Relaxed surfaces of ZnNi5 (Pmmn)

Miller indices refer to the conventional cell with roughly a = 7.5 Å, b = 4.1 Å, c = 4.3 Å. A slab's termination, or an adsorbate's site, needn't be the most stable one. Unless it was free, the lattice is the bulk crystal's, which may come from another functional.

A (010) slab (30 Ni and 6 Zn atoms, net moment 17.9 μB), relaxed in r2SCAN:
36
Lattice="4.3063 0 0 0 7.4558 0 0 0 24.1308" pbc="T T F"
Zn 3.954 5.592 6.856
Ni 3.935 0.637 7.024
Ni 1.823 1.864 7.042
Ni 3.935 3.091 7.024
Ni 1.807 4.325 7.046
Ni 1.807 6.859 7.046
Ni 2.505 0.598 9.025
Ni 2.505 3.129 9.025
Ni 0.37 4.352 9.002
Ni 2.494 5.592 9.004
Ni 0.37 6.832 9.002
Zn 0.357 1.864 9.055
Ni 1.796 4.331 11.043
Ni 1.796 6.853 11.043
Ni 3.92 0.603 11.057
Ni 1.837 1.864 11.054
Ni 3.92 3.125 11.057
Zn 3.946 5.592 11.051
Ni 2.51 0.603 13.088
Zn 0.361 1.864 13.079
Ni 2.51 3.125 13.088
Ni 0.387 4.331 13.074
Ni 2.47 5.592 13.077
Ni 0.387 6.853 13.074
Ni 3.936 0.624 15.129
Ni 1.812 1.864 15.126
Ni 3.936 3.104 15.129
Ni 1.802 4.326 15.106
Zn 3.949 5.592 15.075
Ni 1.802 6.857 15.106
Ni 2.499 0.597 17.085
Ni 2.499 3.131 17.085
Ni 0.371 4.365 17.107
Ni 2.483 5.592 17.089
Ni 0.371 6.818 17.107
Zn 0.352 1.864 17.275

A (001) slab (30 Ni and 6 Zn atoms, net moment 17.8 μB), relaxed in r2SCAN with the first 12 atoms held:
36
Lattice="4.0603 0 0 0 7.4558 0 0 0 25.4815" pbc="T T F"
Ni 3.045 0.603 11.296
Ni 3.045 3.125 11.296
Ni 3.045 5.592 11.323
Ni 1.015 1.864 11.971
Ni 1.015 4.331 11.998
Ni 1.015 6.853 11.998
Zn 3.045 1.864 13.444
Ni 3.045 4.337 13.415
Ni 3.045 6.846 13.415
Ni 1.015 0.609 14.185
Ni 1.015 3.118 14.185
Zn 1.015 5.592 14.156
Ni 3.045 0.609 7.121
Ni 3.045 3.119 7.121
Ni 3.045 5.592 7.127
Ni 1.015 1.864 7.637
Ni 1.015 4.341 7.66
Ni 1.015 6.843 7.66
Ni 3.045 4.338 9.128
Ni 3.045 6.846 9.128
Zn 3.045 1.864 9.186
Zn 1.015 5.592 9.843
Ni 1.015 0.608 9.87
Ni 1.015 3.12 9.87
Ni 3.045 0.603 15.625
Ni 3.045 3.125 15.625
Ni 3.045 5.592 15.614
Ni 1.015 1.864 16.246
Ni 1.015 4.347 16.283
Ni 1.015 6.836 16.283
Ni 3.045 4.354 17.732
Ni 3.045 6.829 17.732
Zn 3.045 1.864 17.899
Ni 1.015 0.63 18.312
Ni 1.015 3.098 18.312
Zn 1.015 5.592 18.49

A (301) slab (50 Ni and 10 Zn atoms, net moment 29.7 μB), relaxed in r2SCAN:
60
Lattice="4.0603 0 0 0 14.9161 0 0 0 23.3479" pbc="T T F"
Zn 1.015 14.303 6.967
Ni 1.015 9.375 7.143
Ni 1.015 1.866 7.203
Ni 1.015 4.357 7.164
Ni 1.015 6.78 7.153
Ni 1.015 11.795 7.199
Zn 3.045 8.07 7.528
Ni 3.045 3.108 7.668
Ni 3.045 5.567 7.708
Ni 3.045 10.575 7.717
Ni 3.045 13.045 7.705
Ni 3.045 0.619 7.752
Ni 1.015 0.606 9.209
Zn 1.015 3.119 9.245
Ni 1.015 5.596 9.171
Ni 1.015 8.109 9.161
Ni 1.015 10.568 9.214
Ni 1.015 13.104 9.184
Ni 3.045 6.835 9.807
Ni 3.045 1.832 9.858
Ni 3.045 4.403 9.897
Ni 3.045 9.299 9.856
Zn 3.045 11.83 9.877
Ni 3.045 14.322 9.885
Ni 1.015 1.877 11.347
Zn 1.015 6.845 11.306
Ni 1.015 9.325 11.288
Ni 1.015 14.257 11.324
Ni 1.015 4.345 11.364
Ni 1.015 11.838 11.364
Zn 3.045 0.618 12.042
Ni 3.045 3.118 11.984
Ni 3.045 5.585 12.001
Ni 3.045 8.122 12.024
Ni 3.045 10.541 11.984
Ni 3.045 13.054 12.06
Ni 1.015 0.628 13.541
Ni 1.015 3.06 13.451
Ni 1.015 5.63 13.49
Ni 1.015 8.057 13.463
Zn 1.015 10.548 13.471
Ni 1.015 13.08 13.492
Zn 3.045 4.343 14.103
Ni 3.045 6.856 14.139
Ni 3.045 11.811 14.134
Ni 3.045 1.866 14.177
Ni 3.045 9.274 14.164
Ni 3.045 14.269 14.187
Ni 1.015 1.896 15.64
Ni 1.015 6.843 15.595
Ni 1.015 9.333 15.643
Ni 1.015 11.804 15.631
Ni 1.015 4.354 15.68
Zn 1.015 14.309 15.82
Ni 3.045 5.596 16.145
Ni 3.045 10.584 16.149
Ni 3.045 0.682 16.195
Ni 3.045 3.106 16.184
Ni 3.045 13.003 16.205
Zn 3.045 8.075 16.381

A (100) slab (20 Ni and 4 Zn atoms, net moment 11.4 μB), relaxed in r2SCAN with the first 8 atoms held:
24
Lattice="4.0603 0 0 0 4.3063 0 0 0 27.6371" pbc="T T F"
Ni 1.015 2.504 11.979
Ni 3.045 3.921 11.972
Ni 1.015 0.385 13.191
Ni 3.045 1.803 13.185
Ni 1.015 2.477 14.446
Zn 3.045 3.95 14.446
Ni 1.015 0.385 15.7
Ni 3.045 1.803 15.707
Zn 3.045 3.959 6.979
Ni 1.015 2.525 7.157
Ni 1.015 0.398 8.192
Ni 3.045 1.778 8.249
Ni 1.015 2.505 9.479
Ni 3.045 3.923 9.458
Zn 1.015 0.356 10.707
Ni 3.045 1.831 10.728
Ni 1.015 2.507 16.9
Ni 3.045 3.928 16.925
Zn 1.015 0.358 18.152
Ni 3.045 1.843 18.172
Ni 1.015 2.52 19.479
Ni 3.045 3.891 19.489
Ni 1.015 0.397 20.547
Ni 3.045 1.738 20.524
